Relaxed crystal structures

Bi2MgO4 (C2/m), relaxed in r2SCAN+rVV10:
{"group": "C2/m", "cell": {"a": 10.219, "b": 3.351, "c": 6.648, "beta": 115.37}, "sites": [["Bi", "4i", 0.2021, 0, 0.2234], ["Mg", "2c", 0, 0, 0.5], ["O", "4i", 0.1685, 0, 0.8075], ["O", "4i", 0.3779, 0, 0.5511]]}

Bi2Mg4O9 (P-3c1), relaxed in r2SCAN+rVV10:
{"group": "P-3c1", "cell": {"a": 5.274, "c": 14.176}, "sites": [["Bi", "4c", 0, 0, 0.1403], ["Mg", "4d", "1/3", "2/3", 0.0166], ["Mg", "4d", "1/3", "2/3", 0.3122], ["O", "6f", 0.2969, 0, 0.25], ["O", "12g", 0.0295, 0.371, 0.9164]]}

LaBi3Ti3O12 (Pc), relaxed in r2SCAN+rVV10:
{"group": "Pc", "cell": {"a": 16.703, "b": 5.379, "c": 5.396, "beta": 98.99}, "sites": [["La", "2a", -0.0003, 0.2474, -0.0104], ["Bi", "2a", 0.265, 0.2589, 0.1806], ["Bi", "2a", 0.5545, 0.2318, 0.3146], ["Bi", "2a", 0.7087, 0.2689, 0.8924], ["Ti", "2a", 0.1297, 0.2512, 0.5684], ["Ti", "2a", 0.3897, 0.2474, 0.6949], ["Ti", "2a", 0.8722, 0.2515, 0.4287], ["O", "2a", 0.0151, 0.2099, 0.4999], ["O", "2a", 0.1173, 0.4517, 0.2479], ["O", "2a", 0.1413, 0.0464, 0.8542], ["O", "2a", 0.2494, 0.3179, 0.5896], ["O", "2a", 0.355, 0.0309, 0.9439], ["O", "2a", 0.3787, 0.4493, 0.374], ["O", "2a", 0.4949, 0.1998, 0.7437], ["O", "2a", 0.6303, 0.4952, 0.5878], ["O", "2a", 0.6321, 0.0049, 0.088], ["O", "2a", 0.7659, 0.2951, 0.3703], ["O", "2a", 0.8897, 0.0069, 0.1791], ["O", "2a", 0.9053, 0.4963, 0.6959]]}
